Relaxed crystal structures

NbS3 (P21/m), relaxed in r2SCAN+rVV10:
{"group": "P2_1/m", "cell": {"a": 9.587, "b": 3.356, "c": 14.761, "beta": 107.66}, "sites": [["Nb", "2e", 0.0242, 0.25, 0.3814], ["Nb", "2e", 0.3384, 0.25, 0.0405], ["Nb", "2e", 0.3947, 0.25, 0.7036], ["S", "2e", 0.1274, 0.25, 0.5645], ["S", "2e", 0.4039, 0.25, 0.2236], ["S", "2e", 0.461, 0.25, 0.9053], ["S", "2e", 0.5836, 0.25, 0.4143], ["S", "2e", 0.7715, 0.25, 0.2527], ["S", "2e", 0.7719, 0.25, 0.6015], ["S", "2e", 0.8273, 0.25, 0.0691], ["S", "2e", 0.8405, 0.25, 0.9321], ["S", "2e", 0.932, 0.25, 0.7342]]}

Mn2Nb9S6 (P-62m), relaxed in r2SCAN+rVV10:
{"group": "P-62m", "cell": {"a": 10.419, "c": 3.293}, "sites": [["Mn", "2d", "1/3", "2/3", 0.5], ["Nb", "3g", 0.5419, 0, 0.5], ["Nb", "6j", 0.46, 0.1974, 0], ["S", "3f", 0.7219, 0, 0], ["S", "3g", 0.2974, 0, 0.5]]}

MnNb7S4 (P4mm), relaxed in r2SCAN+rVV10:
{"group": "P4mm", "cell": {"a": 4.678, "c": 9.196}, "sites": [["S", "1a", 0, 0, 0.1257], ["S", "1b", 0.5, 0.5, 0.124], ["Nb", "2c", 0.5, 0, 0.228], ["Mn", "1a", 0, 0, 0.4239], ["Nb", "1b", 0.5, 0.5, 0.4123], ["Nb", "2c", 0.5, 0, 0.5786], ["Nb", "1a", 0, 0, 0.7711], ["Nb", "1b", 0.5, 0.5, 0.7678], ["S", "2c", 0.5, 0, 0.8676]]}

MnTa7Nb8S8 (P4mm), relaxed in r2SCAN+rVV10:
{"group": "P4mm", "cell": {"a": 6.628, "c": 9.178}, "sites": [["S", "1a", 0, 0, 0.124], ["S", "1b", 0.5, 0.5, 0.1175], ["S", "2c", 0.5, 0, 0.1209], ["Nb", "4d", 0.2507, 0.2507, 0.2229], ["Mn", "1a", 0, 0, 0.4189], ["Ta", "1b", 0.5, 0.5, 0.411], ["Ta", "2c", 0.5, 0, 0.4096], ["Ta", "4d", 0.2495, 0.2495, 0.5783], ["Nb", "1a", 0, 0, 0.7702], ["Nb", "1b", 0.5, 0.5, 0.7706], ["Nb", "2c", 0.5, 0, 0.7676], ["S", "4d", 0.2504, 0.2504, 0.8687]]}

CrTa7Nb8S8 (P4mm), relaxed in r2SCAN+rVV10:
{"group": "P4mm", "cell": {"a": 6.63, "c": 9.14}, "sites": [["S", "1a", 0, 0, 0.1375], ["S", "1b", 0.5, 0.5, 0.126], ["S", "2c", 0.5, 0, 0.1265], ["Nb", "4d", 0.2491, 0.2491, 0.23], ["Cr", "1a", 0, 0, 0.4171], ["Ta", "1b", 0.5, 0.5, 0.4167], ["Ta", "2c", 0.5, 0, 0.4137], ["Ta", "4d", 0.2446, 0.2446, 0.5798], ["Nb", "1a", 0, 0, 0.7738], ["Nb", "1b", 0.5, 0.5, 0.7699], ["Nb", "2c", 0.5, 0, 0.7709], ["S", "4d", 0.2503, 0.2503, 0.872]]}

MnTa9Nb2S6 (Pma2), relaxed in r2SCAN+rVV10:
{"group": "Pma2", "cell": {"a": 15.105, "b": 5.568, "c": 7.335}, "sites": [["Mn", "2c", 0.25, 0.1043, -0.0053], ["Ta", "2c", 0.25, 0.6037, 0.0084], ["Ta", "2c", 0.25, 0.8668, 0.349], ["Ta", "4d", 0.0903, 0.8505, 0.0935], ["Nb", "4d", 0.1554, 0.8467, 0.7169], ["Ta", "2c", 0.25, 0.36, 0.6533], ["Ta", "4d", 0.0918, 0.343, 0.9019], ["Ta", "4d", 0.1545, 0.3417, 0.278], ["S", "2b", 0, 0.5, 0.1756], ["S", "2a", 0, 0, 0.8183], ["S", "4d", 0.0973, 0.9719, 0.4106], ["S", "4d", 0.098, 0.4704, 0.5855]]}

MnTa3Nb8V4S8 (P4mm), relaxed in r2SCAN+rVV10:
{"group": "P4mm", "cell": {"a": 6.543, "c": 9.138}, "sites": [["S", "1a", 0, 0, 0.124], ["S", "1b", 0.5, 0.5, 0.1231], ["S", "2c", 0.5, 0, 0.1261], ["Nb", "4d", 0.2491, 0.2491, 0.2312], ["Mn", "1a", 0, 0, 0.4348], ["Ta", "1b", 0.5, 0.5, 0.4216], ["Ta", "2c", 0.5, 0, 0.4201], ["V", "4d", 0.2514, 0.2514, 0.5765], ["Nb", "1a", 0, 0, 0.7548], ["Nb", "1b", 0.5, 0.5, 0.755], ["Nb", "2c", 0.5, 0, 0.7533], ["S", "4d", 0.2499, 0.2499, 0.8563]]}

CrTa8Nb7S8 (P4mm), relaxed in r2SCAN+rVV10:
{"group": "P4mm", "cell": {"a": 6.652, "c": 9.219}, "sites": [["S", "4d", 0.2493, 0.2493, 0.127], ["Cr", "1a", 0, 0, 0.2401], ["Nb", "1b", 0.5, 0.5, 0.2177], ["Nb", "2c", 0.5, 0, 0.2224], ["Ta", "4d", 0.25, 0.25, 0.4121], ["Ta", "1a", 0, 0, 0.5797], ["Ta", "1b", 0.5, 0.5, 0.5809], ["Ta", "2c", 0.5, 0, 0.58], ["Nb", "4d", 0.251, 0.251, 0.7678], ["S", "1a", 0, 0, 0.8656], ["S", "1b", 0.5, 0.5, 0.8718], ["S", "2c", 0.5, 0, 0.8699]]}

MnTa7Nb8S8 (P4mm), relaxed in vdW-DF3-opt2:
{"group": "P4mm", "cell": {"a": 6.615, "c": 9.076}, "sites": [["S", "1a", 0, 0, 0.131], ["S", "1b", 0.5, 0.5, 0.1299], ["S", "2c", 0.5, 0, 0.1293], ["Nb", "4d", 0.2484, 0.2484, 0.2348], ["Mn", "1a", 0, 0, 0.4347], ["Ta", "1b", 0.5, 0.5, 0.4246], ["Ta", "2c", 0.5, 0, 0.4216], ["Ta", "4d", 0.2456, 0.2456, 0.5894], ["Nb", "1a", 0, 0, 0.7894], ["Nb", "1b", 0.5, 0.5, 0.7805], ["Nb", "2c", 0.5, 0, 0.7822], ["S", "4d", 0.2513, 0.2513, 0.8854]]}

CrTa9Nb2S6 (Pma2), relaxed in vdW-DF3-opt2:
{"group": "Pma2", "cell": {"a": 15.242, "b": 5.46, "c": 7.355}, "sites": [["Cr", "2c", 0.25, 0.126, -0.0063], ["Ta", "2c", 0.25, 0.6247, 0.0084], ["Ta", "2c", 0.25, 0.8839, 0.3511], ["Ta", "4d", 0.0925, 0.8616, 0.0927], ["Nb", "4d", 0.1556, 0.8663, 0.7156], ["Ta", "2c", 0.25, 0.3809, 0.6502], ["Ta", "4d", 0.0954, 0.3526, 0.9058], ["Ta", "4d", 0.1557, 0.359, 0.2819], ["S", "2b", 0, 0.5, 0.175], ["S", "2a", 0, 0, 0.819], ["S", "4d", 0.0956, 0.9823, 0.4096], ["S", "4d", 0.0961, 0.4835, 0.5889]]}

CrTa19Nb4S16 (Pm), relaxed in r2SCAN+rVV10:
{"group": "Pm", "cell": {"a": 7.467, "b": 17.254, "c": 5.59, "beta": 90.16}, "sites": [["Cr", "1a", -0.0068, 0, 0.2416], ["Ta", "1a", 0.0036, 0, 0.7432], ["Ta", "1a", 0.3411, 0, 0.0111], ["Ta", "1a", 0.6593, 0, 0.5102], ["Nb", "2c", 0.1048, 0.1414, 0.0009], ["Ta", "2c", 0.8941, 0.1407, 0.4996], ["Ta", "2c", 0.722, 0.0822, -0.0012], ["Ta", "2c", 0.2752, 0.0825, 0.4891], ["S", "2c", 0.4168, 0.1323, 0.1228], ["S", "2c", 0.5832, 0.1322, 0.6254], ["S", "2c", 0.172, 0.208, 0.62], ["S", "2c", 0.8254, 0.2085, 0.1261], ["Ta", "1b", -0.0056, 0.5, 0.7503], ["Ta", "1b", 0.004, 0.5, 0.2499], ["Ta", "1b", 0.3437, 0.5, 0.5157], ["Ta", "1b", 0.6557, 0.5, 0.017], ["Nb", "2c", 0.1046, 0.3568, 0.5], ["Ta", "2c", 0.8942, 0.3575, 0.0011], ["Ta", "2c", 0.7185, 0.4165, 0.4957], ["Ta", "2c", 0.2806, 0.4168, -0.004], ["S", "2c", 0.4162, 0.3668, 0.6249], ["S", "2c", 0.5835, 0.366, 0.1246], ["S", "2c", 0.1722, 0.2904, 0.119], ["S", "2c", 0.8256, 0.2899, 0.6257]]}

CrTa18Nb4VS16 (Pm), relaxed in r2SCAN+rVV10:
{"group": "Pm", "cell": {"a": 7.444, "b": 17.222, "c": 5.578, "beta": 90.06}, "sites": [["Cr", "1a", -0.0068, 0, 0.2403], ["V", "1a", 0.0015, 0, 0.7388], ["Ta", "1a", 0.3355, 0, 0.0052], ["Ta", "1a", 0.6637, 0, 0.5094], ["Nb", "2c", 0.1039, 0.1396, -0.0013], ["Ta", "2c", 0.8951, 0.1389, 0.5009], ["Ta", "2c", 0.7262, 0.0812, -0.0045], ["Ta", "2c", 0.2714, 0.0809, 0.4921], ["S", "2c", 0.4166, 0.1309, 0.1243], ["S", "2c", 0.583, 0.1315, 0.6256], ["S", "2c", 0.1724, 0.2071, 0.62], ["S", "2c", 0.8255, 0.2076, 0.1271], ["Ta", "1b", -0.0056, 0.5, 0.7505], ["Ta", "1b", 0.004, 0.5, 0.25], ["Ta", "1b", 0.3442, 0.5, 0.5159], ["Ta", "1b", 0.6554, 0.5, 0.0173], ["Nb", "2c", 0.1047, 0.3564, 0.4996], ["Ta", "2c", 0.8944, 0.357, 0.001], ["Ta", "2c", 0.7185, 0.4163, 0.496], ["Ta", "2c", 0.2808, 0.4165, -0.0038], ["S", "2c", 0.4163, 0.3664, 0.6247], ["S", "2c", 0.5834, 0.3656, 0.1247], ["S", "2c", 0.1729, 0.2896, 0.1183], ["S", "2c", 0.8251, 0.2892, 0.6255]]}

MnTi2Ta17Nb4S16 (Pm), relaxed in LDA:
{"group": "Pm", "cell": {"a": 7.372, "b": 16.985, "c": 5.48, "beta": 90.14}, "sites": [["Mn", "1a", -0.008, 0, 0.2414], ["Ta", "1a", 0.003, 0, 0.7377], ["Ta", "1a", 0.3418, 0, 0.0062], ["Ta", "1a", 0.6609, 0, 0.5091], ["Nb", "2c", 0.106, 0.1411, 0.0011], ["Ti", "2c", 0.8926, 0.1424, 0.5005], ["Ta", "2c", 0.7233, 0.0818, 0.0001], ["Ta", "2c", 0.2772, 0.0825, 0.4919], ["S", "2c", 0.4179, 0.1328, 0.1216], ["S", "2c", 0.5852, 0.1328, 0.6228], ["S", "2c", 0.1674, 0.2083, 0.6184], ["S", "2c", 0.8265, 0.2083, 0.1276], ["Ta", "1b", -0.0059, 0.5, 0.7514], ["Ta", "1b", 0.0029, 0.5, 0.2511], ["Ta", "1b", 0.3455, 0.5, 0.5159], ["Ta", "1b", 0.6521, 0.5, 0.0169], ["Nb", "2c", 0.1047, 0.355, 0.5001], ["Ta", "2c", 0.8922, 0.3556, 0.0006], ["Ta", "2c", 0.7164, 0.4158, 0.4988], ["Ta", "2c", 0.2809, 0.4159, -0.0015], ["S", "2c", 0.416, 0.3653, 0.6251], ["S", "2c", 0.5815, 0.3646, 0.1249], ["S", "2c", 0.1721, 0.288, 0.1166], ["S", "2c", 0.8237, 0.288, 0.6221]]}

MnTa19Nb4S16 (Pm), relaxed in LDA:
{"group": "Pm", "cell": {"a": 7.382, "b": 17.004, "c": 5.493, "beta": 90.15}, "sites": [["Mn", "1a", -0.0085, 0, 0.238], ["Ta", "1a", 0.0032, 0, 0.7416], ["Ta", "1a", 0.3422, 0, 0.0101], ["Ta", "1a", 0.658, 0, 0.5072], ["Nb", "2c", 0.1056, 0.1419, 0.0019], ["Ta", "2c", 0.8924, 0.1413, 0.4988], ["Ta", "2c", 0.7215, 0.0824, 0.0024], ["Ta", "2c", 0.2746, 0.0827, 0.4895], ["S", "2c", 0.4179, 0.1331, 0.1233], ["S", "2c", 0.5812, 0.1324, 0.6269], ["S", "2c", 0.1714, 0.2091, 0.6197], ["S", "2c", 0.8252, 0.2098, 0.1234], ["Ta", "1b", -0.0058, 0.5, 0.7508], ["Ta", "1b", 0.0034, 0.5, 0.2507], ["Ta", "1b", 0.3458, 0.5, 0.5158], ["Ta", "1b", 0.6527, 0.5, 0.0168], ["Nb", "2c", 0.1053, 0.3553, 0.5001], ["Ta", "2c", 0.8927, 0.3561, 0.001], ["Ta", "2c", 0.7171, 0.4158, 0.4977], ["Ta", "2c", 0.2809, 0.416, -0.002], ["S", "2c", 0.4166, 0.3657, 0.6252], ["S", "2c", 0.5818, 0.365, 0.1247], ["S", "2c", 0.172, 0.2884, 0.1177], ["S", "2c", 0.8254, 0.288, 0.6229]]}

CrTa18Nb4WS16 (Pm), relaxed in r2SCAN+rVV10:
{"group": "Pm", "cell": {"a": 7.449, "b": 17.239, "c": 5.593, "beta": 90.05}, "sites": [["Cr", "1a", -0.0104, 0, 0.2447], ["W", "1a", 0.0032, 0, 0.7448], ["Ta", "1a", 0.3368, 0, 0.013], ["Ta", "1a", 0.6626, 0, 0.5103], ["Nb", "2c", 0.1041, 0.1404, 0.0018], ["Ta", "2c", 0.895, 0.1407, 0.5005], ["Ta", "2c", 0.7246, 0.0817, -0.0022], ["Ta", "2c", 0.273, 0.0816, 0.4924], ["S", "2c", 0.4167, 0.1315, 0.1247], ["S", "2c", 0.5835, 0.1316, 0.6263], ["S", "2c", 0.173, 0.2075, 0.6218], ["S", "2c", 0.8258, 0.2082, 0.1264], ["Ta", "1b", -0.0059, 0.5, 0.75], ["Ta", "1b", 0.004, 0.5, 0.2496], ["Ta", "1b", 0.3437, 0.5, 0.5158], ["Ta", "1b", 0.6556, 0.5, 0.0171], ["Nb", "2c", 0.1044, 0.3566, 0.4999], ["Ta", "2c", 0.8943, 0.3573, 0.001], ["Ta", "2c", 0.7185, 0.4164, 0.4954], ["Ta", "2c", 0.2806, 0.4167, -0.0043], ["S", "2c", 0.4162, 0.3667, 0.6248], ["S", "2c", 0.5833, 0.3658, 0.1248], ["S", "2c", 0.1727, 0.2901, 0.1194], ["S", "2c", 0.825, 0.2895, 0.6259]]}
